Relaxed structures from a DFT study of the etch step (*O)3Si(SH) + HF(g) → (*O)2SiF(SH) + *OH (HF breaking the Si-O back bond) on α-cristobalite SiO2(101) with 4.9 single silanols per nm²

They can include metastable forms, forms that only their symmetry keeps from distorting, and reference structures, such as a clean host or a free molecule. Many lattices were held, and may come from another functional. Learned potentials proposed many of the starting structures, and made any amorphous part.

A slab (1 F, 17 H, 63 O, 1 S and 32 Si atoms), relaxed in r2SCAN+rVV10 with the first 40 atoms held:
114
Lattice="12.8567 0 0 -2.0524 12.6918 0 0 0 22.5" pbc="T T F"
H 7.08 2.814 6
H 3.353 5.987 6
H -0.375 9.16 6
H 8.755 12.333 6
H 1.73 0.184 6.474
H 10.859 3.357 6.474
H 7.132 6.53 6.474
H 3.405 9.703 6.474
O 5.86 1.102 7.332
O 2.133 4.275 7.332
O 11.262 7.448 7.332
O 7.535 10.621 7.332
Si 6.589 2.542 7.355
Si 2.862 5.715 7.355
Si -0.866 8.888 7.355
Si 8.264 12.061 7.355
Si 2.254 0.295 7.843
O 9.267 0.518 7.774
Si 11.383 3.467 7.843
O 5.539 3.691 7.774
Si 7.656 6.64 7.843
O 1.812 6.864 7.774
Si 3.929 9.813 7.843
O 10.941 10.037 7.774
O 0 2.816 7.898
O 9.129 5.989 7.898
O 5.402 9.162 7.898
O 1.675 12.335 7.898
Si 5.232 0.017 8.345
O 2.383 1.84 8.29
Si 1.505 3.19 8.345
O 11.512 5.013 8.29
Si 10.634 6.363 8.345
O 7.785 8.186 8.29
Si 6.907 9.536 8.345
O 4.058 11.358 8.29
O 7.806 2.577 8.414
O 4.078 5.75 8.414
O 0.351 8.923 8.414
O 9.481 12.096 8.414
Si 5.381 4.894 8.846
Si 10.78 11.239 8.85
Si 9.105 1.717 8.855
O 10.406 2.675 8.862
O 6.681 5.85 8.864
Si 1.649 8.064 8.852
O 2.953 9.024 8.873
O -0.77 12.191 8.866
O 5.23 0.642 9.839
O 1.531 3.834 9.823
O 10.65 7.02 9.819
O 6.932 10.163 9.825
O 5.21 4.297 10.338
O 1.449 7.477 10.343
O 10.581 10.665 10.345
O 8.921 1.138 10.353
O 0.036 2.198 11.234
O 9.116 5.449 11.25
Si 4.596 0.479 11.31
Si 0.84 3.603 11.258
Si 9.964 6.831 11.263
O 5.553 8.416 11.253
Si 6.223 9.897 11.251
O 1.884 11.695 11.42
H 4.162 10.638 11.504
O 5.057 10.997 11.504
O 3.489 1.631 11.579
O -0.166 4.827 11.57
O 8.985 8.07 11.587
Si 9.419 1.424 11.867
Si 5.687 4.494 11.87
Si 1.949 7.668 11.872
Si 11.078 10.899 11.868
O 10.86 0.76 12.15
O 9.601 3.012 12.123
O 7.157 3.867 12.142
O 3.417 7.034 12.074
O -0.3 10.278 12.063
O 2.089 9.241 12.236
O -1.647 12.469 12.223
Si 8.698 4.33 12.347
O 5.806 6.04 12.285
O 5.745 0.695 12.418
Si 12.411 1.139 12.372
O 1.987 3.611 12.402
O 11.131 6.806 12.387
Si 4.959 7.411 12.384
O 7.39 10.044 12.363
Si 1.233 10.602 12.436
Si 3.318 2.758 12.743
Si -0.405 5.935 12.73
Si 8.717 9.192 12.732
O 4.625 3.712 12.802
O 0.88 6.918 12.83
O 10.012 10.161 12.838
O 8.352 0.779 12.891
Si 6.898 0.538 13.519
O -0.204 1.809 13.838
O 8.909 4.927 13.846
O 5.061 8.073 13.855
O 1.329 11.131 13.963
O -0.764 5.2 14.138
O 8.352 8.481 14.149
H 0.673 1.683 14.225
O 3.037 2.101 14.199
H 9.818 4.907 14.18
H 5.938 8.302 14.188
F 4.757 11.794 14.186
H -0.343 4.351 14.32
H 8.808 7.666 14.383
H 6.554 2.925 14.451
H 2.136 10.943 14.451
H 3.809 1.804 14.702
S 6.493 1.796 15.177
